Relaxed surfaces of PrRuO3 (Pnma)

Miller indices refer to the conventional cell with roughly a = 6.0 Å, b = 7.9 Å, c = 5.4 Å. A slab's termination, or an adsorbate's site, needn't be the most stable one. Unless it was free, the lattice is the bulk crystal's, which may come from another functional.

A (201) slab (48 O, 16 Pr and 16 Ru atoms), relaxed in r2SCAN:
80
Lattice="7.7381 0 0 0 12.2355 0 0 0 26.0302" pbc="T T F"
O 2.568 1.901 7.325
Ru 3.376 0.528 8.137
Pr 1.924 6.414 8.32
O 0.263 4.528 8.51
O 1.943 8.745 8.491
Pr 5.808 3.337 8.738
O 3.514 4.549 8.653
O 3.752 11.011 8.748
O 0.237 10.984 8.932
Ru 0.019 9.112 9.023
Ru 3.817 9.14 9.158
Pr 1.83 2.918 9.349
O 4.07 7.205 9.369
O 7.534 7.163 9.404
O 4.315 1.566 9.545
O 7.272 1.765 9.588
O 5.812 9.517 9.614
Pr 5.984 11.898 9.929
O 5.787 4.899 10.369
Ru 7.737 5.411 10.42
Ru 3.849 5.423 10.45
O 1.931 5.944 10.588
Pr 1.892 11.215 10.631
O 1.91 1.304 11.15
O 3.472 9.207 11.154
Pr 5.838 7.846 11.255
O 0.373 9.245 11.319
O 0.297 3.709 11.504
O 3.483 3.651 11.458
Ru 3.874 1.646 11.608
Ru 7.709 1.698 11.657
O 4.303 11.858 11.768
O 7.36 11.884 11.874
O 5.791 2.074 12.128
O 4.231 6.35 12.288
O 7.381 6.351 12.314
Pr 1.921 7.69 12.254
Pr 5.804 4.384 12.768
Ru 3.905 10.135 12.938
O 5.837 9.473 13.021
O 1.968 10.777 13.009
Ru 0.036 10.116 13.093
Pr 1.935 3.631 13.263
O 0.362 1.664 13.743
O 3.511 1.663 13.716
Pr 5.789 0.325 13.777
O 1.922 5.941 13.902
O 3.491 8.366 14.157
O 0.433 8.392 14.263
Ru 3.84 6.317 14.374
Ru 0.005 6.369 14.422
O 4.166 4.306 14.527
O 7.351 4.363 14.573
O 4.242 11.005 14.711
Pr 1.969 0.168 14.776
O 5.779 6.711 14.881
O 7.341 11.044 14.877
O 5.8 2.07 15.443
Pr 5.761 9.035 15.4
Ru 3.868 2.604 15.61
Ru 7.718 2.592 15.58
O 1.918 3.117 15.662
Pr 2.115 8.352 16.102
O 3.404 6.25 16.443
O 1.942 10.733 16.417
O 0.448 6.449 16.484
O 3.665 0.851 16.625
O 0.201 0.81 16.662
Pr 5.699 5.097 16.683
Ru 7.686 11.11 16.873
Ru 3.888 11.138 17.008
O 4.107 9.266 17.099
Pr 1.939 4.679 17.293
O 7.62 9.238 17.282
O 7.384 3.464 17.377
O 4.133 3.486 17.521
O 5.812 11.505 17.54
Pr 5.793 1.601 17.711
Ru 7.248 7.486 17.895
O 6.445 6.109 18.707

A (201) slab (48 O, 16 Pr and 16 Ru atoms, net moment 0.7 μB), relaxed in r2SCAN with the first 32 atoms held:
80
Lattice="7.7381 0 0 0 12.2355 0 0 0 25.7697" pbc="T T F"
O 0.367 9.255 11.226
O 3.502 9.255 11.226
O 1.935 1.339 11.274
Pr 5.804 7.895 11.301
O 0.367 3.715 11.552
O 3.502 3.715 11.552
Ru 0 1.689 11.756
Ru 3.869 1.689 11.756
O 4.236 11.899 11.961
O 7.371 11.899 11.961
O 5.804 2.04 12.239
Pr 1.935 7.719 12.211
O 4.236 6.359 12.287
O 7.371 6.359 12.287
Pr 5.804 4.354 12.755
O 5.804 9.534 13.015
Ru 0 10.128 13.065
Ru 3.869 10.128 13.065
O 1.935 10.722 13.115
Pr 1.935 3.666 13.375
O 0.367 1.661 13.843
O 3.502 1.661 13.843
Pr 5.804 0.301 13.919
O 1.935 5.981 13.891
O 0.367 8.357 14.169
O 3.502 8.357 14.169
Ru 0 6.331 14.374
Ru 3.869 6.331 14.374
O 4.236 4.305 14.578
O 7.371 4.305 14.578
Pr 1.935 0.126 14.829
O 5.804 6.681 14.856
O 5.799 0.719 7.53
Ru 0.025 0.69 7.667
Ru 3.833 0.701 7.678
O 1.929 1.102 7.759
Pr 1.861 6.43 8.345
O 1.854 8.812 8.527
O 0.319 4.481 8.596
Pr 5.826 3.203 8.699
O 3.496 4.554 8.662
O 3.679 11.086 8.93
Ru 3.832 9.136 9.036
Ru 7.73 9.155 9.014
O 0.182 11.163 8.977
O 4.038 7.204 9.34
O 7.478 7.15 9.43
Pr 1.922 2.91 9.45
O 5.831 9.507 9.48
O 4.28 1.708 9.744
O 7.325 1.717 9.739
Pr 5.807 11.895 10.033
O 5.776 4.801 10.372
Ru 7.724 5.407 10.438
Ru 3.868 5.421 10.456
O 1.946 5.991 10.577
Pr 1.924 11.209 10.641
O 4.226 11.014 14.839
O 7.355 11.015 14.839
Pr 5.794 9.018 15.463
O 5.81 2.019 15.598
Ru 0.004 2.568 15.68
Ru 3.881 2.564 15.679
O 1.944 3.113 15.728
Pr 1.931 8.293 16.102
O 0.408 6.259 16.431
O 3.46 6.261 16.442
Pr 5.8 4.958 16.502
O 1.903 10.729 16.593
O 0.226 0.794 16.756
O 3.702 0.793 16.787
Ru 3.903 11.06 17.049
O 4.032 9.183 17.1
O 7.562 9.174 17.093
Ru 0.011 11.06 17.078
Pr 1.934 4.727 17.261
O 4.236 3.442 17.521
O 7.375 3.45 17.528
O 5.871 11.395 17.569
Pr 5.818 1.516 17.824

A (201) slab (48 O, 16 Pr and 16 Ru atoms, net moment 0.4 μB), relaxed in r2SCAN with the first 32 atoms held:
80
Lattice="7.7381 0 0 0 12.2355 0 0 0 25.7697" pbc="T T F"
O 0.367 9.255 11.226
O 3.502 9.255 11.226
O 1.935 1.339 11.274
Pr 5.804 7.895 11.301
O 0.367 3.715 11.552
O 3.502 3.715 11.552
Ru 0 1.689 11.756
Ru 3.869 1.689 11.756
O 4.236 11.899 11.961
O 7.371 11.899 11.961
O 5.804 2.04 12.239
Pr 1.935 7.719 12.211
O 4.236 6.359 12.287
O 7.371 6.359 12.287
Pr 5.804 4.354 12.755
O 5.804 9.534 13.015
Ru 0 10.128 13.065
Ru 3.869 10.128 13.065
O 1.935 10.722 13.115
Pr 1.935 3.666 13.375
O 0.367 1.661 13.843
O 3.502 1.661 13.843
Pr 5.804 0.301 13.919
O 1.935 5.981 13.891
O 0.367 8.357 14.169
O 3.502 8.357 14.169
Ru 0 6.331 14.374
Ru 3.869 6.331 14.374
O 4.236 4.305 14.578
O 7.371 4.305 14.578
Pr 1.935 0.126 14.829
O 5.804 6.681 14.856
O 5.803 0.725 7.53
Ru 0.029 0.693 7.67
Ru 3.836 0.704 7.68
O 1.932 1.108 7.763
Pr 1.873 6.434 8.341
O 1.86 8.817 8.534
O 0.327 4.491 8.597
O 3.504 4.556 8.647
Pr 5.825 3.209 8.696
O 3.681 11.094 8.938
Ru 3.838 9.14 9.036
Ru 7.734 9.159 9.02
O 0.183 11.165 8.977
O 4.043 7.211 9.339
O 7.485 7.152 9.428
Pr 1.933 2.921 9.457
O 5.833 9.511 9.479
O 4.283 1.718 9.737
O 7.332 1.723 9.74
Pr 5.807 11.905 10.037
O 5.782 4.806 10.371
Ru 3.874 5.423 10.449
Ru 7.728 5.41 10.439
O 1.949 5.991 10.572
Pr 1.926 11.214 10.644
O 4.225 11.01 14.835
O 7.356 11.009 14.84
Pr 5.8 9.019 15.475
O 5.793 2.022 15.577
Ru 3.88 2.567 15.675
Ru 7.733 2.59 15.695
O 1.956 3.121 15.721
Pr 1.936 8.299 16.113
O 0.395 6.277 16.419
O 3.446 6.265 16.431
Pr 5.791 4.963 16.517
O 1.908 10.735 16.598
O 0.243 0.824 16.741
O 3.696 0.802 16.779
Ru 3.909 11.078 17.046
O 4.039 9.195 17.101
O 7.566 9.187 17.101
Ru 0.01 11.077 17.068
Pr 1.89 4.708 17.263
O 4.225 3.449 17.517
O 7.367 3.511 17.586
O 5.874 11.423 17.555
Pr 5.838 1.556 17.808

A (001) slab (24 O, 8 Pr and 8 Ru atoms), relaxed in r2SCAN:
40
Lattice="6.0102 0 0 0 7.7381 0 0 0 25.5542" pbc="T T F"
O 4.385 4.073 7.919
O 4.385 7.532 7.92
O 0.011 1.934 8.405
Pr 2.918 5.803 8.536
Ru 0.186 3.877 8.563
Ru 0.186 7.73 8.563
Pr 3.599 1.934 8.941
O 0.417 5.803 8.916
O 1.845 0.331 9.634
O 1.846 3.538 9.634
O 4.573 0.45 10.668
O 4.573 3.42 10.668
O 3.094 5.804 10.825
Pr 0.344 1.935 11.264
Ru 2.856 0.002 11.459
Ru 2.856 3.868 11.459
Pr 5.404 5.804 11.559
O 2.604 1.935 12.079
O 0.996 4.273 12.368
O 0.996 7.336 12.368
O 4.001 4.273 13.186
O 4.001 7.336 13.187
O 5.609 1.935 13.476
Pr 2.399 5.804 13.995
Ru 5.861 0.002 14.095
Ru 5.862 3.868 14.095
Pr 3.349 1.935 14.29
O 0.089 5.804 14.73
O 1.568 0.45 14.886
O 1.568 3.42 14.887
O 4.851 0.331 15.921
O 4.851 3.538 15.92
Pr 0.593 1.934 16.614
O 3.422 5.803 16.638
Ru 3.192 3.877 16.991
Pr 5.923 5.803 17.018
Ru 3.191 7.73 16.991
O 3.016 1.934 17.149
O 1.38 4.073 17.635
O 1.38 7.532 17.634

A (121) slab (48 O, 16 Pr and 16 Ru atoms, net moment 4 μB), relaxed in r2SCAN:
80
Lattice="8.0323 0 0 -0.9618 11.1117 0 0 0 26.3313" pbc="T T F"
O -0.677 9.378 7.927
O 4.036 1.653 8.022
O -0.069 3.706 7.957
O 4.168 7.135 8.067
O 2.089 5.381 8.523
Pr 2.115 2.916 8.74
Pr 5.982 2.796 8.853
Ru 0.108 5.36 8.904
Ru -0.416 10.919 8.887
Ru 4.504 0.03 9.01
O 6.558 0.497 9.01
Ru 4.071 5.469 8.979
Pr 2.182 8.101 9.149
O 1.631 10.448 9.142
Pr 6.032 8.017 9.271
O 6.097 5.391 9.427
O 0.19 7.051 9.996
O 0.988 1.382 10.142
O 3.9 3.75 10.094
O 4.18 9.352 10.084
O 0.774 4.143 10.687
O 3.38 6.661 10.654
O -0.72 9.703 10.784
O 4.318 0.779 10.855
O 6.484 2.648 11.153
Pr 6.535 0.062 11.485
Pr 1.295 10.994 11.64
O 1.95 8.691 11.693
Ru 0.491 2.508 11.795
Ru 4.509 2.546 11.752
Pr 6.726 5.197 11.847
O 6.016 7.495 11.825
Ru -0.038 8.062 11.799
Ru 3.998 8.154 11.78
Pr 2.503 5.037 12.077
O 2.522 2.454 12.365
O 4.703 4.313 12.751
O 0.254 0.78 12.946
O 0.703 6.363 12.887
O 4.599 9.633 13.026
O -0.101 3.671 13.305
O 5.205 1.413 13.385
O 3.794 6.942 13.444
O -0.206 8.991 13.58
O 1.975 10.851 13.966
Pr 1.994 8.268 14.255
Ru 4.535 5.242 14.532
O 6.513 5.809 14.506
Pr 5.803 8.108 14.484
Ru 4.006 10.796 14.536
O 2.547 4.614 14.638
Ru 0.499 5.151 14.551
Ru -0.012 10.759 14.58
Pr 3.202 2.31 14.692
Pr 6.957 2.131 14.846
O 6.045 10.656 15.178
O 1.14 1.414 15.477
O 5.217 3.601 15.547
O 3.723 9.162 15.645
O 1.117 6.643 15.677
O 4.471 0.811 16.189
O 0.317 3.953 16.247
O 0.597 9.555 16.237
O 4.307 6.254 16.336
O 6.432 7.914 16.904
Pr 6.498 5.287 17.061
O 2.866 2.856 17.189
Pr 2.315 5.204 17.183
O 6.933 1.695 17.321
Ru 0.955 2.163 17.321
Ru 4.913 2.385 17.444
Ru 0.426 7.836 17.352
Ru 4.389 7.944 17.428
Pr 6.548 10.509 17.478
Pr 2.382 10.388 17.591
O 2.408 7.924 17.808
O 1.422 0.54 18.309
O 0.329 6.17 18.265
O 5.174 3.926 18.405
O 4.566 9.599 18.374

A (100) slab (24 O, 8 Pr and 8 Ru atoms), relaxed in r2SCAN:
40
Lattice="5.3288 0 0 0 7.7381 0 0 0 26.9214" pbc="T T F"
O 1.617 4.015 7.906
O 1.617 7.592 7.906
Pr 2.712 1.934 8.48
O 4.762 5.803 8.643
Ru 5.307 3.927 8.868
Ru 5.307 7.679 8.868
O 0.472 1.934 9.13
Pr 2.446 5.803 9.309
O 3.66 0.371 10.07
O 3.66 3.497 10.07
O 1.049 4.202 10.859
O 1.049 7.405 10.859
Pr 5.201 1.934 11.474
O 3.241 5.803 11.628
Ru 2.706 3.883 11.958
Ru 2.706 7.724 11.958
O 2.149 1.934 12.204
Pr 0.175 5.804 12.423
O 4.392 0.378 13.126
O 4.392 3.49 13.126
O 1.727 4.248 13.795
O 1.727 7.36 13.795
Pr 2.84 1.935 14.499
O 4.813 5.804 14.718
Ru 0.042 0.014 14.963
Ru 0.042 3.855 14.963
O 0.577 1.935 15.293
Pr 2.537 5.804 15.447
O 3.713 0.333 16.062
O 3.713 3.536 16.062
O 0.995 4.241 16.851
O 0.995 7.367 16.851
Pr 5.11 1.935 17.613
O 3.137 5.804 17.791
Ru 2.642 0.059 18.054
Ru 2.642 3.811 18.054
O 2.098 1.935 18.279
Pr 0.048 5.804 18.442
O 4.281 0.146 19.016
O 4.281 3.723 19.016

A (301) slab (72 O, 24 Pr and 24 Ru atoms, net moment 0.1 μB), relaxed in r2SCAN with the first 53 atoms held:
120
Lattice="7.7381 0 0 0 17.0788 0 0 0 27.4314" pbc="T T F"
Pr 1.935 12.177 11.53
Pr 1.935 3.914 11.634
O 0.367 16.934 11.596
O 3.502 16.934 11.596
O 1.935 14.544 11.685
O 4.236 2.581 11.917
O 7.371 2.581 11.917
Ru 0 6.424 12.109
Ru 3.869 6.424 12.109
O 1.935 7.019 12.067
Ru 0 14.964 12.109
Ru 3.869 14.964 12.109
O 5.804 5.83 12.15
O 0.367 10.268 12.3
O 3.502 10.268 12.3
O 5.804 15.384 12.532
Pr 5.804 8.935 12.583
O 4.236 12.994 12.621
O 7.371 12.994 12.621
Pr 5.804 0.671 12.687
Pr 1.935 0.087 13.406
O 0.367 4.843 13.471
O 3.502 4.843 13.471
Pr 1.935 8.902 13.509
O 1.935 2.453 13.561
O 4.236 7.569 13.792
O 7.371 7.569 13.792
O 1.935 12.007 13.942
Ru 0 2.873 13.984
Ru 3.869 2.873 13.984
O 5.804 10.817 14.026
Ru 0 11.412 13.984
Ru 3.869 11.412 13.984
O 0.367 15.256 14.176
O 3.502 15.256 14.176
O 5.804 3.293 14.407
O 4.236 0.903 14.496
O 7.371 0.903 14.496
Pr 5.804 13.923 14.458
Pr 5.804 5.659 14.562
Pr 1.935 5.075 15.281
O 0.367 9.831 15.347
O 3.502 9.831 15.347
O 1.935 7.441 15.436
Pr 1.935 13.889 15.385
O 4.236 12.557 15.667
O 7.371 12.557 15.667
O 1.935 16.995 15.817
Ru 0 7.861 15.859
Ru 3.869 7.861 15.859
O 5.804 15.805 15.901
Ru 0 16.4 15.859
Ru 3.869 16.4 15.859
O 1.883 4.442 7.805
Pr 1.901 2.06 7.966
O 3.719 6.741 7.973
O 0.136 6.762 7.965
Ru 0.027 4.87 8.278
Ru 3.824 4.864 8.297
O 0.377 0.171 8.496
O 3.513 0.251 8.557
O 5.826 5.263 8.73
O 7.521 2.95 8.918
O 4.04 2.975 8.869
Pr 5.799 7.591 8.897
Pr 5.851 16.135 8.991
Pr 1.928 7.1 9.544
O 1.931 9.474 9.736
O 0.189 11.793 9.827
O 3.677 11.794 9.828
Pr 1.95 15.965 9.77
Ru 0.054 9.952 10.141
Ru 3.809 9.952 10.142
O 4.294 14.736 10.069
O 7.346 14.726 10.08
Ru 0.026 1.373 10.227
Ru 3.855 1.394 10.242
O 5.789 0.855 10.288
O 1.956 1.962 10.256
O 0.356 5.269 10.504
O 3.528 5.272 10.502
O 5.802 10.33 10.583
Pr 5.806 3.888 10.655
O 4.244 7.97 10.71
O 7.355 7.966 10.712
Pr 5.804 12.77 10.681
O 0.37 3.133 16.11
O 3.487 3.129 16.108
O 4.198 5.96 16.299
O 7.406 5.959 16.303
O 5.804 8.299 16.347
Pr 5.801 1.837 16.358
Pr 5.813 10.705 16.547
O 0.264 14.872 17.137
O 3.684 14.836 17.241
Pr 1.916 1.703 17.254
Pr 1.931 10.119 17.252
O 1.906 12.557 17.428
O 4.206 0.446 17.534
O 7.415 0.502 17.556
O 1.933 4.868 17.713
O 5.799 3.764 17.812
Ru 3.913 4.323 17.813
Ru 7.687 4.328 17.812
O 0.407 8.153 17.83
O 3.466 8.163 17.828
Ru 0.007 12.971 17.842
Ru 3.899 12.981 17.822
O 7.553 11.002 18.191
O 4.06 11.076 18.224
Pr 5.85 15.751 18.159
Pr 5.806 6.906 18.341
O 5.879 13.378 18.281
Pr 1.934 6.822 19.09
O 4.021 5.557 19.259
O 7.585 5.554 19.263
O 5.81 8.968 19.715
Ru 3.914 9.419 19.731
Ru 7.705 9.424 19.735
O 1.939 9.421 19.873

A (210) slab (48 O, 16 Pr and 16 Ru atoms, net moment 4 μB), relaxed in r2SCAN:
80
Lattice="5.3288 0 0 0 16.6022 0 0 0 26.765" pbc="T T F"
O 4.504 14.289 7.697
O 1.645 12.769 8.129
O 0.9 4.604 8.224
O 3.135 6.313 8.335
Ru 5.098 15.906 8.461
O 3.812 0.767 8.827
Pr 0.058 6.754 8.884
O 4.341 9.132 9.018
Ru 0.003 13.087 9.033
Pr 2.505 14.824 9.019
Ru 2.529 4.834 9.239
Pr 5.22 2.72 9.397
Pr 2.729 10.936 9.359
O 1.051 0.409 9.543
O 1.571 8.708 9.676
O 2.162 2.992 10.024
O 0.497 11.317 10.051
O 3.642 13.068 10.334
O 4.361 4.78 10.441
Ru 2.741 1.081 10.558
Ru 5.3 9.433 10.596
O 1.762 5.66 10.899
O 1.037 13.985 10.904
O 4.863 7.47 11.072
O 3.192 15.782 11.122
O 4.461 1.896 11.511
O 3.583 10.239 11.533
Pr 2.576 7.8 11.639
Pr 0.173 16.075 11.681
Ru 0.062 5.748 12.019
Ru 2.701 14.073 12.031
Pr 5.177 12.154 12.229
Pr 2.887 3.745 12.256
O 1.729 1.401 12.421
O 0.987 9.731 12.361
O 0.607 4.046 12.941
O 2.134 12.353 12.922
O 3.756 5.83 13.232
O 4.398 14.173 13.209
Ru 0.013 2.169 13.381
Ru 2.678 10.484 13.384
O 1.092 6.822 13.533
O 1.734 15.081 13.557
O 4.799 0.3 13.843
O 3.272 8.607 13.824
O 4.393 11.252 14.344
O 3.651 2.922 14.404
Pr 2.513 0.499 14.536
Pr 0.223 8.908 14.509
Ru 2.726 6.904 14.746
Ru 0.037 15.181 14.734
Pr 5.24 4.853 15.126
Pr 2.837 13.18 15.084
O 0.918 2.413 15.232
O 1.797 10.757 15.254
O 0.528 13.472 15.643
O 2.199 5.182 15.693
O 4.427 6.992 15.866
O 3.702 15.27 15.861
Ru 2.636 3.22 16.169
Ru 0.077 11.572 16.207
O 1.697 7.873 16.324
O 0.977 16.186 16.431
O 3.161 1.336 16.714
O 4.826 9.661 16.741
O 4.235 3.945 17.089
O 3.715 12.243 17.222
Pr 0.065 1.716 17.406
Pr 2.556 9.933 17.368
Ru 5.193 7.819 17.526
O 1.677 3.52 17.747
Pr 5.169 14.431 17.746
Ru 2.667 16.168 17.732
Pr 2.723 5.899 17.881
O 1.148 11.885 17.938
Ru 2.433 13.349 18.304
O 0.471 6.339 18.43
O 3.564 8.049 18.541
O 4.309 16.485 18.636
O 1.84 14.966 19.068

A (301) slab (72 O, 24 Pr and 24 Ru atoms), relaxed in r2SCAN:
120
Lattice="7.7381 0 0 0 17.0788 0 0 0 26.0925" pbc="T T F"
O 1.886 4.412 7.873
O 0.203 6.683 7.925
O 3.713 6.676 7.915
Pr 1.94 2.049 7.993
O 5.765 13.434 8.016
O 1.897 13.718 8.051
Pr 1.8 10.814 8.156
Ru 3.827 13.459 8.17
Ru 7.7 13.494 8.164
Ru 0 4.842 8.272
Ru 3.834 4.867 8.308
O 3.919 9.53 8.4
O 7.585 9.498 8.373
O 3.5 0.186 8.521
O 0.326 0.242 8.563
O 5.847 5.288 8.666
Pr 5.839 7.789 8.743
Pr 5.749 16.117 8.826
O 4.074 2.931 8.925
O 7.494 2.955 8.899
Pr 1.936 7.138 9.512
O 3.442 11.864 9.736
Pr 1.901 15.864 9.663
O 0.325 11.932 9.76
O 7.301 14.748 10.047
O 1.93 9.456 10.067
O 4.246 14.715 10.05
Ru 3.84 1.354 10.238
Ru 7.723 1.374 10.247
O 5.799 0.799 10.265
O 1.902 1.942 10.278
Ru 3.873 9.922 10.263
Ru 7.701 9.931 10.296
O 0.418 5.258 10.474
O 3.538 5.274 10.487
Pr 5.802 3.907 10.629
O 5.759 10.447 10.582
O 7.302 7.925 10.709
O 4.352 7.982 10.741
Pr 5.789 12.83 10.706
O 3.489 16.907 11.543
Pr 1.903 12.183 11.58
O 1.913 14.536 11.648
O 0.363 16.922 11.601
Pr 1.959 3.903 11.667
O 4.256 2.576 11.92
O 7.37 2.578 11.914
O 1.957 7.056 11.982
O 5.826 5.792 12.132
Ru 0.037 6.413 12.081
Ru 3.874 6.425 12.086
Ru 3.87 14.975 12.093
Ru 7.699 14.979 12.095
O 0.302 10.279 12.331
O 3.526 10.265 12.303
O 5.785 15.436 12.539
Pr 5.823 8.929 12.561
O 4.257 12.993 12.586
O 7.305 12.994 12.59
Pr 5.807 0.73 12.705
Pr 1.931 0.028 13.388
O 0.433 4.843 13.503
O 3.481 4.844 13.507
Pr 1.915 8.907 13.531
O 1.953 2.401 13.554
O 4.212 7.572 13.789
O 7.436 7.558 13.762
Ru 0.039 2.857 13.997
Ru 3.868 2.861 13.999
Ru 3.864 11.412 14.006
Ru 7.701 11.424 14.012
O 1.913 12.045 13.96
O 5.781 10.781 14.11
O 0.368 15.259 14.179
O 3.483 15.261 14.172
O 5.825 3.301 14.444
Pr 5.779 13.934 14.425
O 4.249 0.93 14.55
O 7.375 0.915 14.491
Pr 5.835 5.653 14.512
Pr 1.949 5.007 15.386
O 0.436 9.912 15.384
O 3.386 9.855 15.352
O 1.979 7.39 15.511
Pr 1.936 13.93 15.463
O 4.2 12.563 15.606
O 7.321 12.579 15.618
Ru 0.037 7.906 15.796
Ru 3.865 7.915 15.83
O 5.836 15.894 15.814
Ru 0.015 16.463 15.846
O 1.939 17.038 15.827
Ru 3.898 16.483 15.855
O 0.437 3.088 16.045
O 3.492 3.122 16.042
O 5.808 8.381 16.026
O 7.413 5.904 16.333
Pr 5.837 1.973 16.43
O 4.296 5.973 16.356
Pr 5.802 10.699 16.581
O 0.244 14.882 17.194
O 3.664 14.906 17.167
Pr 1.989 1.72 17.266
Pr 1.899 10.048 17.349
O 1.892 12.549 17.427
O 7.412 0.516 17.53
O 4.238 0.572 17.572
O 0.154 8.339 17.719
O 3.82 8.307 17.692
Ru 0 12.995 17.82
Ru 3.905 12.97 17.784
Ru 0.038 4.343 17.929
Ru 3.911 4.378 17.922
Pr 5.938 7.023 17.937
O 5.841 4.118 18.041
O 1.973 4.403 18.076
Pr 5.798 15.788 18.1
O 4.025 11.161 18.177
O 7.535 11.154 18.167
O 5.852 13.425 18.22

A (010) slab (24 O, 8 Pr and 8 Ru atoms, net moment 1.5 μB), relaxed in r2SCAN with the first 14 atoms held:
40
Lattice="5.3288 0 0 0 6.0102 0 0 0 29.4686" pbc="T T F"
Ru 0 0 12.016
Ru 2.664 3.005 12.016
O 1.001 1.832 12.383
O 1.664 4.837 12.383
Pr 2.517 0.439 13.951
O 3.207 2.757 13.951
Pr 0.147 3.444 13.951
O 4.787 5.762 13.951
O 1.001 1.832 15.518
O 1.664 4.837 15.518
Ru 0 0 15.885
Ru 2.664 3.005 15.885
O 3.665 1.173 16.252
O 4.328 4.178 16.252
O 1.271 1.32 7.751
O 1.394 4.325 7.751
Ru 2.43 2.746 8.195
Ru 0.234 5.752 8.195
O 3.866 1.237 8.616
O 4.127 4.242 8.616
Pr 5.145 2.625 10.034
Pr 2.848 5.63 10.034
O 0.549 0.243 10.117
O 2.115 3.249 10.117
O 3.673 1.184 11.678
O 4.32 4.189 11.678
O 0.537 0.241 17.824
Pr 5.192 2.551 17.802
O 2.128 3.246 17.824
Pr 2.801 5.556 17.802
O 3.623 1.198 19.41
O 4.371 4.203 19.41
Ru 0.014 0.025 19.803
Ru 2.651 3.03 19.803
O 0.946 1.864 20.153
O 1.718 4.869 20.153
Pr 2.738 0.517 21.462
Pr 5.255 3.522 21.462
O 3.009 2.849 21.889
O 4.985 5.854 21.889

A (010) slab (24 O, 8 Pr and 8 Ru atoms, net moment 3.9 μB), relaxed in r2SCAN with the first 14 atoms held:
40
Lattice="5.3288 0 0 0 6.0102 0 0 0 29.4686" pbc="T T F"
Ru 0 0 12.016
Ru 2.664 3.005 12.016
O 1.001 1.832 12.383
O 1.664 4.837 12.383
Pr 2.517 0.439 13.951
O 3.207 2.757 13.951
Pr 0.147 3.444 13.951
O 4.787 5.762 13.951
O 1.001 1.832 15.518
O 1.664 4.837 15.518
Ru 0 0 15.885
Ru 2.664 3.005 15.885
O 3.665 1.173 16.252
O 4.328 4.178 16.252
O 1.149 1.602 7.932
O 1.515 4.607 7.932
Ru 2.541 2.889 8.222
Ru 0.124 5.894 8.222
O 3.822 1.258 8.562
O 4.172 4.263 8.562
Pr 5.164 2.621 10.03
Pr 2.83 5.626 10.03
O 0.553 0.268 10.127
O 2.112 3.273 10.127
O 3.673 1.198 11.647
O 4.32 4.203 11.647
O 0.534 0.238 17.822
Pr 5.192 2.551 17.808
O 2.13 3.243 17.822
Pr 2.801 5.556 17.808
O 3.618 1.208 19.401
O 4.375 4.213 19.401
Ru 0.014 0.034 19.807
Ru 2.651 3.039 19.807
O 0.941 1.872 20.163
O 1.723 4.877 20.163
Pr 2.735 0.542 21.463
Pr 5.258 3.547 21.463
O 3.011 2.872 21.893
O 4.983 5.877 21.893

A (010) slab (48 O, 16 Pr and 16 Ru atoms), relaxed in r2SCAN:
80
Lattice="6.0102 0 0 0 10.6576 0 0 0 31.0361" pbc="T T F"
O 3.859 0.037 7.6
O 3.859 5.365 7.6
Ru 5.55 0.251 8.019
Ru 5.55 5.58 8.019
O 0.901 1.475 8.13
O 0.901 6.804 8.13
Pr 2.544 0.22 9.599
Pr 2.544 5.549 9.599
O 0.216 4.793 9.656
O 0.216 10.122 9.656
Pr 5.555 2.594 9.836
O 3.184 3.183 9.762
Pr 5.555 7.923 9.836
O 3.184 8.512 9.762
O 4.144 1.017 11.233
O 4.144 6.346 11.233
O 1.207 1.747 11.286
O 1.207 7.076 11.286
Ru 0.008 0.033 11.633
Ru 2.989 2.723 11.62
Ru 0.008 5.362 11.633
Ru 2.989 8.052 11.62
O 4.8 3.663 12.03
O 1.846 4.395 11.986
O 4.8 8.991 12.03
O 1.846 9.724 11.986
O 5.776 0.599 13.597
O 2.8 2.214 13.562
Pr 0.445 2.865 13.6
Pr 3.465 5.244 13.57
O 5.776 5.928 13.597
O 2.8 7.543 13.562
Pr 0.445 8.194 13.6
Pr 3.465 10.573 13.57
O 1.838 4.397 15.146
O 1.838 9.726 15.146
O 4.841 3.718 15.159
O 4.841 9.047 15.159
Ru 0.001 0.058 15.514
Ru 3.004 2.723 15.522
Ru 0.001 5.387 15.514
Ru 3.004 8.051 15.522
O 4.174 1.054 15.877
O 1.167 1.732 15.89
O 4.174 6.383 15.877
O 1.167 7.061 15.89
Pr 2.56 0.2 17.436
O 3.24 3.263 17.439
Pr 2.56 5.529 17.436
O 3.24 8.592 17.439
Pr 5.551 2.579 17.466
O 0.205 4.879 17.475
Pr 5.551 7.908 17.466
O 0.205 10.208 17.475
O 4.215 0.998 19.006
O 1.16 1.73 19.05
O 4.215 6.327 19.006
O 1.16 7.059 19.05
Ru 0.016 0.059 19.416
Ru 2.997 2.697 19.403
Ru 0.016 5.387 19.416
Ru 2.997 8.026 19.403
O 1.799 4.411 19.75
O 1.799 9.74 19.75
O 4.871 3.682 19.804
O 4.871 9.01 19.804
Pr 3.46 5.258 21.2
Pr 3.46 10.587 21.2
O 5.831 0.518 21.275
O 5.831 5.847 21.275
O 2.789 2.129 21.38
Pr 0.461 2.885 21.437
O 2.789 7.458 21.38
Pr 0.461 8.213 21.437
O 2.104 4.14 22.906
O 2.104 9.469 22.906
Ru 3.466 2.915 23.017
Ru 3.466 8.244 23.017
O 5.156 2.701 23.436
O 5.156 8.03 23.436
